Relaxed point defects in SiO2 (Cm)

Each is one defect in a periodic cell, named by the atoms that it adds and removes. Nearby atoms may have rearranged, and its site needn't be the most stable one. Unless it was free, the lattice is the bulk crystal's, which may come from another functional.

V in place of one Si atom (O48Si23V, atomic moments summing to 0.9 μB), loosely relaxed in r2SCAN:
72
Lattice="-10.4366 0 0.0175 -2.833 7.5412 -8.5922 -2.833 -7.5412 -8.5922" pbc="T T T"
Si -8.666 -1.563 -13.966
Si -5.579 -1.598 -14.041
Si -8.739 1.516 -13.954
V -5.468 1.59 -14.04
O -9.135 -0.034 -13.759
O -5.057 -0.109 -13.692
O -7.179 1.73 -13.553
O -7.114 -1.749 -13.548
O -4.64 -2.645 -13.281
O -14.719 2.601 -13.173
O -9.575 -2.477 -13.023
O -9.633 2.417 -12.974
Si -9.724 -3.786 -12.101
Si -4.473 -3.68 -12.061
Si -9.722 3.754 -12.074
Si -4.392 3.703 -12.004
O -11.075 -3.607 -11.264
O -5.822 3.629 -11.286
O -5.829 -3.747 -11.215
O -11.048 3.647 -11.186
O -8.461 -3.959 -11.136
O -13.683 -3.19 -11.123
O -8.433 3.92 -11.141
O -13.662 3.385 -10.94
Si -7.122 -3.822 -10.276
Si -12.351 -3.567 -10.301
Si -7.082 3.748 -10.301
Si -12.282 3.653 -10.171
O -12.516 -5.042 -9.666
O -12.357 5.098 -9.452
O -7.193 -2.471 -9.402
O -7.166 2.401 -9.421
O -7.024 -5.114 -9.315
O -6.914 5.028 -9.335
O -12.146 -2.458 -9.148
O -12.12 2.469 -9.094
O -4.512 -5.8 -8.997
O -4.424 5.804 -9
Si -2.931 -5.959 -8.685
O -9.648 -1.828 -8.652
O -7.71 -0.032 -8.674
O -9.624 1.786 -8.674
Si -2.874 6.044 -8.591
Si -6.022 -6.024 -8.457
Si -5.948 5.971 -8.472
Si -8.068 -1.578 -8.403
O -11.543 -0.006 -8.391
Si -8.048 1.521 -8.414
Si -11.187 -1.573 -8.216
Si -11.156 1.552 -8.205
O -2.657 -5.464 -7.168
O -2.665 5.684 -7.036
O -6.134 -5.599 -6.901
O -7.688 -1.978 -6.888
O -7.679 1.923 -6.895
O -6.027 5.545 -6.917
O -11.402 -2.002 -6.668
O -11.347 1.993 -6.661
Si -7.884 -1.557 -5.344
Si -7.867 1.508 -5.346
Si -11.02 -1.54 -5.164
Si -10.992 1.531 -5.154
O -7.425 -0.027 -5.135
O -9.434 -1.734 -4.924
O -11.43 -0.001 -4.947
O -9.408 1.695 -4.905
O -6.963 -2.49 -4.429
O -6.946 2.443 -4.436
O -1.389 -2.382 -4.082
O -11.784 2.406 -4.075
O -10.081 0.043 -0.261
O -3.591 -0.036 -0.039

V in place of one Si atom (O48Si23V, charge -3), loosely relaxed in r2SCAN:
72
Lattice="-10.4366 0 0.0175 -2.833 7.5412 -8.5922 -2.833 -7.5412 -8.5922" pbc="T T T"
Si -5.548 -1.414 -14.154
Si -8.602 -1.582 -14.008
Si -5.547 1.646 -14.019
Si -8.613 1.443 -13.899
O -7.038 -1.956 -13.765
O -5.174 0.098 -13.687
O -7.089 1.955 -13.605
O -8.97 -0.095 -13.467
O -4.569 -2.324 -13.22
O -9.438 -2.643 -13.09
O -4.594 2.598 -13.127
O -9.513 2.303 -12.834
Si -4.487 -3.548 -12.18
Si -9.653 -3.93 -12.145
Si -9.535 3.723 -12.074
Si -4.344 3.62 -11.878
O -13.579 -3.365 -11.296
O -8.354 -4.154 -11.212
O -10.956 -3.697 -11.238
O -5.766 -3.58 -11.202
O -13.382 3.164 -11.155
O -8.16 3.9 -11.233
O -10.777 3.763 -11.041
O -5.57 3.35 -10.845
Si -12.296 -3.583 -10.357
Si -7.072 -3.791 -10.295
Si -12.185 3.749 -10.254
Si -6.951 3.79 -10.17
O -12.433 5.229 -9.648
O -12.447 -4.913 -9.46
O -7.306 -2.392 -9.525
O -12.155 -2.266 -9.45
O -6.846 5.204 -9.409
O -6.892 -4.966 -9.214
O -7.227 2.639 -9.062
O -12.079 2.729 -8.998
O -4.428 -5.482 -8.752
O -9.68 -1.625 -8.813
O -7.657 0.065 -8.785
O -9.652 1.804 -8.819
O -4.381 5.715 -8.823
O -11.668 0.147 -8.717
Si -13.268 6.138 -8.591
Si -2.874 -5.884 -8.498
Si -8.107 -1.467 -8.485
Si -11.252 -1.402 -8.427
Si -5.906 6.115 -8.443
Si -5.932 -5.942 -8.327
Si -8.136 1.544 -8.342
Si -11.171 1.619 -8.289
O -12.737 5.793 -7.087
O -2.393 -5.558 -6.985
O -7.688 -1.851 -6.976
O -11.541 -1.842 -6.943
O -6.302 5.68 -6.924
O -6.333 -5.645 -6.778
O -8.027 1.675 -6.742
O -11.218 1.858 -6.71
Si -7.997 -1.791 -5.365
V -11.14 -1.605 -5.166
Si -8.151 1.309 -5.168
Si -11.209 1.453 -5.132
O -9.414 -2.419 -5.038
O -7.751 -0.231 -4.916
O -11.943 0.08 -4.85
O -6.834 -2.62 -4.566
O -9.645 1.639 -4.636
O -7.079 2.258 -4.406
O -1.609 2.609 -4.381
O -1.428 -2.38 -3.622
O -10.122 0.147 -0.37
O -3.489 0.099 -0.218

Fe in place of one Si atom (FeO48Si23, charge -2, atomic moments summing to 3.9 μB), loosely relaxed in r2SCAN:
72
Lattice="-10.4366 0 0.0175 -2.833 7.5412 -8.5922 -2.833 -7.5412 -8.5922" pbc="T T T"
O -8.713 0.117 -16.768
Si -5.539 -1.477 -13.986
Si -5.482 1.577 -14.018
Si -8.684 -1.442 -13.781
Si -8.662 1.695 -13.764
O -7.05 1.836 -13.738
O -7.091 -1.711 -13.6
O -5.123 0.04 -13.636
O -9.016 0.12 -13.521
O -4.544 2.571 -13.21
O -4.624 -2.46 -13.096
O -9.445 -2.356 -12.679
O -9.444 2.574 -12.695
Si -9.602 -3.86 -12.11
Si -4.37 -3.689 -12.091
Si -4.571 3.744 -12.05
Si -9.966 3.907 -11.876
O -11.58 3.725 -11.632
O -5.991 4.138 -11.574
O -8.291 -4.261 -11.259
O -10.913 -3.887 -11.178
O -5.672 -3.92 -11.175
O -13.515 -3.365 -11.159
O -13.982 3.216 -10.872
O -9.302 4.144 -10.481
Si -7.024 -3.993 -10.302
Si -12.23 -3.777 -10.269
Si -12.519 3.59 -10.327
Fe -7.379 4.036 -10.271
O -7.217 2.124 -9.868
O -12.451 -5.217 -9.57
O -7.227 -2.606 -9.516
O -12.584 4.979 -9.459
O -12.019 2.397 -9.342
O -6.913 -5.193 -9.228
O -12.027 -2.638 -9.151
O -7.196 5.644 -9.199
O -7.598 -0.167 -8.701
O -11.571 -0.111 -8.656
Si -7.932 1.435 -8.68
O -9.568 1.529 -8.668
O -4.388 -5.38 -8.573
O -9.576 -1.904 -8.566
Si -2.901 -6.028 -8.506
O -4.555 5.486 -8.543
Si -3.011 5.912 -8.487
Si -7.97 -1.68 -8.425
Si -11.134 1.445 -8.41
Si -11.143 -1.62 -8.273
Si -5.893 -5.845 -8.157
Si -6.07 6.04 -8.217
O -7.503 1.942 -7.166
O -2.331 -5.801 -7.016
O -2.456 5.755 -6.96
O -7.448 -2.085 -6.945
O -11.445 1.821 -6.853
O -6.296 -5.37 -6.664
O -11.449 -1.897 -6.714
O -6.334 5.635 -6.641
Si -7.759 1.569 -5.632
Si -7.72 -1.504 -5.448
Si -10.94 1.519 -5.35
O -7.261 0.053 -5.331
Si -10.911 -1.508 -5.231
O -9.311 -1.53 -5.242
O -9.337 1.711 -5.248
O -11.353 0.022 -4.914
O -6.934 2.592 -4.69
O -6.972 -2.4 -4.369
O -11.678 2.518 -4.329
O -11.457 -2.499 -4.138
O -10.456 -0.054 -0.288

Fe in place of one Si atom (FeO48Si23, atomic moments summing to 3.8 μB), loosely relaxed in r2SCAN:
72
Lattice="-10.4366 0 0.0175 -2.833 7.5412 -8.5922 -2.833 -7.5412 -8.5922" pbc="T T T"
O -9.222 -0.005 -17.126
Si -5.567 -1.631 -14.115
O -5.069 -0.09 -14.066
Fe -5.474 1.604 -14.089
Si -8.64 -1.544 -13.893
Si -8.594 1.527 -13.851
O -9.064 -0.005 -13.676
O -7.072 -1.753 -13.555
O -7.069 1.707 -13.302
O -4.532 2.855 -13.307
O -4.577 -2.472 -13.181
O -9.536 2.471 -12.964
O -9.488 -2.44 -12.883
Si -9.653 -3.808 -12.051
Si -4.436 -3.62 -12.054
Si -9.743 3.797 -12.07
Si -4.503 3.832 -12.019
O -11.121 3.612 -11.279
O -5.775 -3.713 -11.181
O -10.993 -3.638 -11.199
O -5.889 3.811 -11.228
O -8.387 -4.082 -11.104
O -13.609 -3.263 -11.109
O -13.738 3.308 -11.068
O -8.521 4.014 -11.056
Si -12.293 -3.666 -10.271
Si -12.364 3.565 -10.274
Si -7.061 -3.836 -10.233
Si -7.154 3.829 -10.245
O -12.437 -5.183 -9.729
O -12.458 4.991 -9.525
O -7.207 -2.464 -9.401
O -7.204 2.432 -9.44
O -6.886 -5.069 -9.207
O -12.173 2.363 -9.218
O -7.009 5.074 -9.226
O -12.129 -2.594 -9.071
O -4.396 -5.861 -8.965
O -4.479 5.748 -8.929
O -9.66 1.737 -8.756
Si -13.251 -6.062 -8.656
O -7.71 -0.024 -8.689
O -9.654 -1.835 -8.637
Si -2.904 5.917 -8.58
Si -8.084 1.525 -8.451
Si -5.893 -6.018 -8.378
Si -8.076 -1.567 -8.4
O -11.585 -0.066 -8.415
Si -5.99 5.98 -8.383
Si -11.194 1.499 -8.286
Si -11.198 -1.624 -8.19
O -2.432 -5.49 -7.21
O -2.656 5.426 -7.058
O -7.706 -1.941 -6.874
O -7.738 1.952 -6.933
O -5.882 -5.597 -6.817
O -11.349 2.009 -6.758
O -6.084 5.556 -6.827
O -11.397 -1.989 -6.625
Si -7.89 1.57 -5.373
Si -7.899 -1.506 -5.332
Si -11.004 1.615 -5.228
Si -11.023 -1.464 -5.139
O -7.46 0.034 -5.143
O -11.422 0.084 -4.991
O -9.442 -1.676 -4.889
O -9.427 1.804 -4.931
O -6.935 2.497 -4.485
O -6.975 -2.44 -4.419
O -1.4 2.516 -4.22
O -1.392 -2.227 -3.996
O -10.052 -0.09 -0.192

Fe in place of one Si atom (FeO48Si23, charge +2, atomic moments summing to 1.9 μB), loosely relaxed in r2SCAN:
72
Lattice="-10.4366 0 0.0175 -2.833 7.5412 -8.5922 -2.833 -7.5412 -8.5922" pbc="T T T"
O -9.224 0.023 -17.079
Si -5.536 -1.727 -14.1
Fe -5.459 1.495 -14.007
Si -8.641 -1.592 -13.878
O -5.007 -0.136 -13.945
Si -8.63 1.502 -13.854
O -7.05 -1.78 -13.603
O -8.997 -0.032 -13.635
O -7.015 1.717 -13.371
O -4.566 -2.577 -13.178
O -4.476 2.499 -13.052
O -9.468 -2.474 -12.847
O -9.423 2.419 -12.832
Si -9.715 3.826 -12.075
Si -9.701 -3.858 -12.046
Si -4.499 -3.741 -12.043
Si -4.507 3.782 -11.984
O -5.879 -3.81 -11.251
O -11.086 -3.726 -11.256
O -11.107 3.664 -11.303
O -5.922 3.799 -11.281
O -13.706 -3.416 -11.056
O -8.521 4.149 -11.064
O -8.486 -4.148 -11.046
O -13.725 3.419 -11.015
Si -7.128 -3.859 -10.25
Si -12.333 -3.645 -10.268
Si -12.32 3.671 -10.265
Si -7.165 3.9 -10.256
O -12.416 5.121 -9.567
O -12.397 -5.061 -9.458
O -7.214 -2.43 -9.507
O -7.227 2.506 -9.456
O -6.943 5.131 -9.257
O -6.936 -5.025 -9.151
O -12.171 -2.437 -9.222
O -12.159 2.505 -9.175
O -4.437 -5.804 -8.928
O -9.662 -1.778 -8.774
O -7.749 0.028 -8.816
O -4.439 5.809 -8.842
O -9.659 1.839 -8.705
Si -2.884 -6.03 -8.624
Si -2.86 5.975 -8.562
Si -8.082 -1.523 -8.527
O -11.558 0.026 -8.514
Si -8.078 1.571 -8.483
Si -5.948 -5.982 -8.352
Si -11.202 -1.536 -8.334
Si -11.204 1.584 -8.29
Si -5.974 6.014 -8.348
O -2.524 5.476 -7.058
O -2.625 -5.545 -7.028
O -7.735 -1.862 -6.986
O -7.695 1.87 -6.944
O -5.929 -5.565 -6.779
O -11.376 -1.948 -6.779
O -6.125 5.546 -6.809
O -11.402 1.958 -6.731
Si -7.909 -1.563 -5.411
Si -7.892 1.529 -5.377
Si -11.023 -1.556 -5.256
Si -11.028 1.539 -5.217
O -7.52 -0.023 -5.129
O -9.452 -1.811 -4.983
O -11.38 -0.015 -4.984
O -9.444 1.765 -4.982
O -6.966 -2.541 -4.574
O -6.948 2.464 -4.503
O -1.462 -2.444 -4.266
O -1.439 2.393 -4.192
O -10.035 -0.014 -0.119

Fe in place of one Si atom (FeO48Si23, charge -4, atomic moments summing to 3.8 μB), loosely relaxed in r2SCAN:
72
Lattice="-10.4366 0 0.0175 -2.833 7.5412 -8.5922 -2.833 -7.5412 -8.5922" pbc="T T T"
Fe -5.502 1.396 -14.251
Si -5.549 -1.587 -14.022
Si -8.626 -1.542 -14.001
Si -8.636 1.57 -13.876
O -7.116 -2.029 -13.742
O -8.97 -0.024 -13.605
O -7.224 2.09 -13.46
O -4.694 -2.835 -13.396
O -5.126 -0.261 -13.324
O -14.562 2.437 -13.144
O -9.549 -2.484 -13.05
O -9.755 2.368 -12.946
Si -9.677 -3.793 -12.128
Si -4.451 -3.703 -12.09
Si -4.342 3.531 -12.089
Si -9.713 3.726 -12.087
O -13.6 -3.139 -11.263
O -8.374 -4.006 -11.204
O -10.98 -3.572 -11.217
O -5.736 3.525 -11.233
O -8.379 3.957 -11.205
O -5.744 -3.68 -11.124
O -10.973 3.695 -11.082
O -13.626 3.466 -10.911
Si -7.086 -3.799 -10.253
Si -12.334 -3.57 -10.34
Si -7.03 3.742 -10.349
Si -12.269 3.719 -10.132
O -12.587 -5.054 -9.82
O -7.269 -2.435 -9.411
O -7.238 2.469 -9.367
O -6.84 5.067 -9.418
O -12.325 5.177 -9.441
O -6.986 -5.065 -9.265
O -12.162 -2.455 -9.175
O -12.122 2.546 -9.014
O -4.486 -5.657 -8.904
O -7.776 0.011 -8.829
O -4.371 5.755 -8.843
Si -2.881 -5.872 -8.594
O -9.687 -1.896 -8.644
O -11.575 0.025 -8.565
O -9.659 1.937 -8.591
Si -5.926 6.017 -8.484
Si -2.814 6.141 -8.532
Si -5.971 -5.997 -8.39
Si -8.128 -1.511 -8.397
Si -8.099 1.537 -8.378
Si -11.221 -1.533 -8.235
Si -11.18 1.555 -8.159
O -12.811 -5.191 -7.269
O -2.408 5.758 -7.028
O -7.6 -1.883 -6.909
O -7.568 1.87 -6.876
O -6.241 5.653 -6.937
O -6.274 -5.687 -6.843
O -11.532 -1.872 -6.686
O -11.508 1.864 -6.595
Si -7.952 -1.57 -5.353
Si -7.943 1.474 -5.343
Si -11.052 -1.611 -5.155
Si -11 1.471 -5.101
O -9.475 -1.963 -4.975
O -7.543 -0.048 -4.939
O -9.445 1.891 -4.888
O -11.331 -0.063 -4.753
O -7.003 -2.519 -4.461
O -6.98 2.416 -4.436
O -1.453 -2.472 -4.124
O -1.376 2.316 -4.007
O -10.103 0.111 -0.378
O -3.532 0.008 -0.186

Fe in place of one Si atom (FeO48Si23, charge -3, atomic moments summing to 4 μB), loosely relaxed in r2SCAN:
72
Lattice="-10.4366 0 0.0175 -2.833 7.5412 -8.5922 -2.833 -7.5412 -8.5922" pbc="T T T"
O -8.701 0.117 -16.757
Si -5.542 -1.475 -13.979
Si -5.495 1.578 -14.016
Si -8.692 -1.439 -13.768
Si -8.67 1.699 -13.757
O -7.059 1.859 -13.734
O -7.098 -1.718 -13.614
O -5.142 0.045 -13.613
O -9.013 0.126 -13.499
O -4.562 2.581 -13.211
O -4.627 -2.451 -13.082
O -9.447 -2.35 -12.661
O -9.446 2.581 -12.685
Si -9.611 -3.864 -12.112
Si -4.38 -3.698 -12.092
Si -4.566 3.753 -12.053
Si -9.959 3.923 -11.877
O -11.571 3.749 -11.627
O -5.971 4.16 -11.548
O -8.311 -4.274 -11.246
O -10.935 -3.906 -11.201
O -5.689 -3.947 -11.189
O -13.535 -3.373 -11.144
O -13.97 3.208 -10.887
O -9.291 4.163 -10.485
Si -7.033 -4.008 -10.303
Si -12.239 -3.786 -10.271
Si -12.515 3.591 -10.327
Fe -7.372 4.04 -10.259
O -7.21 2.128 -9.877
O -12.451 -5.225 -9.563
O -7.209 -2.618 -9.513
O -12.6 4.973 -9.451
O -12.009 2.391 -9.356
O -6.923 -5.21 -9.227
O -12.023 -2.647 -9.153
O -7.19 5.65 -9.192
O -7.59 -0.174 -8.735
O -11.571 -0.118 -8.669
Si -7.928 1.425 -8.696
O -9.563 1.532 -8.701
O -4.393 -5.371 -8.557
O -9.566 -1.915 -8.574
Si -2.909 -6.031 -8.504
O -4.559 5.47 -8.505
Si -3.016 5.911 -8.472
Si -7.961 -1.685 -8.434
Si -11.126 1.435 -8.422
Si -11.134 -1.627 -8.281
Si -5.898 -5.844 -8.151
Si -6.073 6.043 -8.197
O -7.498 1.928 -7.182
O -2.332 -5.816 -7.012
O -2.436 5.767 -6.953
O -7.432 -2.068 -6.949
O -11.44 1.824 -6.869
O -6.315 -5.376 -6.657
O -11.442 -1.906 -6.719
O -6.367 5.647 -6.626
Si -7.757 1.578 -5.64
Si -7.712 -1.495 -5.45
Si -10.933 1.527 -5.362
O -7.261 0.062 -5.32
O -9.332 1.735 -5.255
O -9.299 -1.557 -5.226
Si -10.9 -1.506 -5.24
O -11.337 0.025 -4.923
O -6.919 2.609 -4.718
O -6.954 -2.392 -4.374
O -11.687 2.52 -4.347
O -11.455 -2.493 -4.144
O -10.474 -0.06 -0.292

Fe in place of one Si atom (FeO48Si23, charge -1, atomic moments summing to 4.8 μB), loosely relaxed in r2SCAN:
72
Lattice="-10.4366 0 0.0175 -2.833 7.5412 -8.5922 -2.833 -7.5412 -8.5922" pbc="T T T"
Si -5.51 -1.516 -14.067
Fe -5.449 1.683 -14.114
Si -8.608 -1.467 -13.919
O -4.909 -0.066 -13.903
Si -8.661 1.603 -13.946
O -9.105 0.051 -13.737
O -7.051 -1.635 -13.545
O -7.177 1.868 -13.453
O -4.625 -2.569 -13.229
O -14.699 2.756 -13.204
O -9.679 2.524 -13.079
O -9.473 -2.374 -12.915
Si -9.679 -3.735 -12.094
Si -9.733 3.782 -12.077
Si -4.459 -3.628 -12.049
Si -4.395 3.74 -11.998
O -8.416 -4.041 -11.156
O -5.791 -3.707 -11.158
O -11.014 -3.563 -11.229
O -11.06 3.627 -11.19
O -5.821 3.696 -11.248
O -13.635 -3.189 -11.126
O -8.45 3.911 -11.122
O -13.695 3.382 -10.896
Si -7.102 -3.87 -10.256
Si -12.322 -3.632 -10.301
Si -7.09 3.731 -10.29
Si -12.297 3.616 -10.174
O -12.508 -5.16 -9.827
O -7.189 2.342 -9.462
O -12.345 5.047 -9.432
O -6.997 -5.176 -9.326
O -7.242 -2.546 -9.344
O -6.941 4.956 -9.239
O -4.496 -5.9 -9.115
O -12.133 -2.596 -9.067
O -12.127 2.395 -9.131
O -4.432 5.739 -8.948
Si -2.909 -6.005 -8.739
O -7.71 -0.084 -8.67
O -9.648 1.689 -8.723
Si -2.869 5.985 -8.563
O -6.428 7.455 -8.627
Si -5.969 -6.081 -8.477
O -9.661 -1.874 -8.535
Si -8.069 1.471 -8.451
O -11.588 -0.083 -8.395
Si -5.953 5.926 -8.419
Si -8.075 -1.62 -8.344
Si -11.178 1.477 -8.236
Si -11.22 -1.646 -8.149
O -2.635 -5.396 -7.308
O -2.652 5.56 -7.03
O -6.03 -5.614 -6.938
O -7.732 1.916 -6.936
O -7.645 -1.951 -6.824
O -6.038 5.566 -6.844
O -11.342 1.958 -6.7
O -11.459 -1.991 -6.587
Si -7.895 1.576 -5.367
Si -7.881 -1.493 -5.292
Si -11.009 1.576 -5.165
Si -11.038 -1.5 -5.098
O -7.442 0.05 -5.106
O -9.438 -1.667 -4.918
O -11.433 0.05 -4.924
O -9.428 1.778 -4.908
O -6.968 2.562 -4.52
O -6.971 -2.384 -4.33
O -1.389 2.469 -4.14
O -1.359 -2.274 -3.943
O -10.076 -0.025 -0.256

Fe in place of one Si atom (FeO48Si23, charge +1, atomic moments summing to 2.9 μB), loosely relaxed in r2SCAN:
72
Lattice="-10.4366 0 0.0175 -2.833 7.5412 -8.5922 -2.833 -7.5412 -8.5922" pbc="T T T"
Si -5.503 -1.59 -14.11
Fe -5.438 1.607 -14.136
O -4.938 -0.026 -14.022
Si -8.603 1.581 -13.962
Si -8.598 -1.494 -13.88
O -9.018 0.059 -13.702
O -7.01 -1.605 -13.57
O -7.007 1.795 -13.476
O -4.542 -2.436 -13.166
O -4.523 2.7 -13.192
O -9.423 2.551 -13.01
O -9.421 -2.37 -12.839
Si -9.671 -3.762 -12.058
Si -9.717 3.832 -12.056
Si -4.46 -3.616 -12.049
Si -4.497 3.807 -11.959
O -11.098 3.545 -11.295
O -5.819 -3.66 -11.208
O -11.02 -3.592 -11.211
O -5.899 3.754 -11.222
O -8.426 -4.073 -11.101
O -13.64 -3.301 -11.083
O -13.718 3.307 -11.041
O -8.513 4.033 -11.024
Si -12.302 -3.637 -10.263
Si -12.323 3.538 -10.265
Si -7.093 -3.834 -10.247
Si -7.157 3.791 -10.213
O -12.414 -5.15 -9.656
O -12.41 4.974 -9.529
O -7.217 2.379 -9.448
O -6.916 -5.126 -9.294
O -7.217 -2.51 -9.343
O -12.177 2.35 -9.2
O -6.962 5.01 -9.182
O -4.433 -5.921 -9.089
O -12.157 -2.584 -9.054
O -4.44 5.729 -8.904
Si -13.31 -6.114 -8.759
O -9.674 1.722 -8.765
O -7.73 -0.054 -8.667
O -9.665 -1.871 -8.624
Si -2.86 5.903 -8.599
Si -5.927 -6.058 -8.469
O -6.393 7.488 -8.544
Si -8.091 -1.594 -8.363
O -11.59 -0.078 -8.41
Si -8.104 1.494 -8.443
Si -5.959 5.944 -8.361
Si -11.197 1.482 -8.273
Si -11.202 -1.627 -8.183
O -2.624 -5.587 -7.214
O -2.568 5.511 -7.055
O -5.878 -5.573 -6.919
O -7.784 1.949 -6.931
O -7.736 -1.938 -6.827
O -6.04 5.559 -6.796
O -11.36 1.98 -6.744
O -11.397 -1.993 -6.615
Si -7.929 1.602 -5.363
Si -7.918 -1.474 -5.292
Si -11.034 1.607 -5.207
Si -11.033 -1.469 -5.131
O -7.495 0.069 -5.108
O -11.444 0.071 -4.941
O -9.463 1.822 -4.897
O -9.46 -1.677 -4.841
O -6.977 2.574 -4.519
O -6.985 -2.389 -4.366
O -1.453 2.526 -4.229
O -1.432 -2.311 -4.054
O -10.022 -0.102 -0.264

Cr in place of one Si atom (CrO48Si23, charge +2), loosely relaxed in r2SCAN:
72
Lattice="-10.4366 0 0.0175 -2.833 7.5412 -8.5922 -2.833 -7.5412 -8.5922" pbc="T T T"
O -9.2 0.001 -17.084
Si -5.544 -1.683 -14.017
Cr -5.503 1.534 -14
Si -8.781 1.526 -13.868
Si -8.65 -1.562 -13.844
O -5.039 -0.036 -13.809
O -9.069 -0.009 -13.613
O -7.053 -1.661 -13.514
O -7.07 1.679 -13.54
O -4.554 -2.51 -13.117
O -4.55 2.517 -13.098
O -9.475 -2.456 -12.837
O -9.466 2.468 -12.82
Si -9.691 -3.865 -12.068
Si -9.702 3.89 -12.052
Si -4.469 -3.736 -12.038
Si -4.466 3.824 -11.962
O -5.874 3.784 -11.254
O -5.846 -3.806 -11.241
O -11.058 -3.729 -11.249
O -11.069 3.728 -11.248
O -8.454 -4.145 -11.093
O -13.676 -3.411 -11.054
O -13.67 3.399 -11.056
O -8.458 4.155 -11.087
Si -7.118 -3.856 -10.267
Si -12.302 -3.635 -10.266
Si -12.294 3.653 -10.232
Si -7.138 3.865 -10.236
O -12.386 -5.069 -9.476
O -7.204 -2.457 -9.485
O -7.214 2.454 -9.487
O -12.409 5.078 -9.481
O -6.943 -5.07 -9.212
O -12.149 -2.467 -9.184
O -12.151 2.458 -9.185
O -6.919 5.08 -9.213
O -4.431 -5.772 -8.825
O -9.647 -1.766 -8.816
O -7.679 0 -8.758
O -9.652 1.768 -8.817
O -4.422 5.796 -8.844
Si -2.87 -6.026 -8.656
Si -8.075 -1.54 -8.5
O -11.59 0 -8.473
Si -8.083 1.534 -8.49
Si -2.854 5.976 -8.53
Si -5.981 -5.992 -8.361
Si -11.166 -1.545 -8.315
Si -11.169 1.544 -8.301
Si -5.953 5.992 -8.336
O -2.561 -5.604 -6.999
O -7.773 -1.955 -6.97
O -7.773 1.953 -6.967
O -2.542 5.601 -6.982
O -6.054 -5.552 -6.79
O -11.306 -1.998 -6.764
O -11.305 1.993 -6.757
O -6.056 5.569 -6.783
Si -7.9 -1.531 -5.421
Si -7.898 1.539 -5.413
Si -10.985 -1.521 -5.262
O -7.458 0.001 -5.213
Si -10.994 1.544 -5.239
O -11.416 0.002 -5.016
O -9.428 -1.748 -4.915
O -9.426 1.735 -4.912
O -6.946 -2.483 -4.547
O -6.941 2.485 -4.545
O -1.434 -2.435 -4.271
O -1.422 2.433 -4.239
O -10.036 -0.009 -0.122

Cr in place of one Si atom (CrO48Si23, atomic moments summing to 1.8 μB), relaxed in r2SCAN:
72
Lattice="-10.4366 0 0.0175 -2.833 7.5412 -8.5922 -2.833 -7.5412 -8.5922" pbc="T T T"
O -9.232 0.001 -17.167
Si -5.551 -1.638 -14.061
Cr -5.477 1.548 -14.01
Si -8.644 -1.567 -13.908
O -5.006 -0.128 -13.862
Si -8.659 1.513 -13.86
O -9.07 -0.033 -13.666
O -7.079 -1.773 -13.553
O -7.118 1.737 -13.398
O -4.614 -2.619 -13.216
O -4.367 2.512 -13.083
O -9.519 -2.487 -12.937
O -9.585 2.411 -12.907
Si -9.707 -3.839 -12.083
Si -4.484 -3.726 -12.055
Si -9.724 3.793 -12.088
Si -4.44 3.719 -12.004
O -11.074 -3.686 -11.267
O -5.854 3.748 -11.264
O -5.844 -3.818 -11.217
O -11.074 3.7 -11.233
O -8.467 -4.086 -11.099
O -13.688 -3.311 -11.096
O -8.466 4.045 -11.128
O -13.692 3.441 -10.95
Si -7.125 -3.85 -10.258
Si -12.337 -3.628 -10.288
Si -7.119 3.834 -10.287
Si -12.298 3.696 -10.206
O -12.458 -5.074 -9.576
O -7.218 -2.437 -9.488
O -12.368 5.143 -9.493
O -7.208 2.459 -9.45
O -6.949 5.082 -9.281
O -6.992 -5.054 -9.191
O -12.145 -2.458 -9.196
O -12.124 2.513 -9.128
O -4.479 -5.774 -8.967
O -4.439 5.793 -8.929
O -9.658 -1.747 -8.757
O -7.678 0.003 -8.73
O -9.645 1.765 -8.73
Si -2.913 -5.966 -8.604
Si -2.878 6.013 -8.553
Si -8.077 -1.537 -8.481
O -11.604 0.014 -8.454
Si -8.066 1.543 -8.458
Si -5.976 -5.995 -8.384
Si -5.963 5.997 -8.411
Si -11.195 -1.542 -8.289
Si -11.179 1.562 -8.256
O -2.652 -5.464 -7.087
O -7.735 -1.963 -6.963
O -2.629 5.531 -7.035
O -7.721 1.934 -6.931
O -6.073 5.57 -6.857
O -6.021 -5.609 -6.816
O -11.365 -1.991 -6.743
O -11.342 1.982 -6.704
Si -7.898 -1.564 -5.408
Si -7.885 1.508 -5.382
Si -11.017 -1.556 -5.226
O -7.446 -0.031 -5.19
Si -11.001 1.518 -5.195
O -9.437 -1.755 -4.954
O -11.427 -0.019 -4.996
O -9.421 1.697 -4.92
O -6.963 -2.514 -4.525
O -6.944 2.436 -4.483
O -1.412 -2.425 -4.188
O -1.388 2.383 -4.149
O -10.096 0.026 -0.137
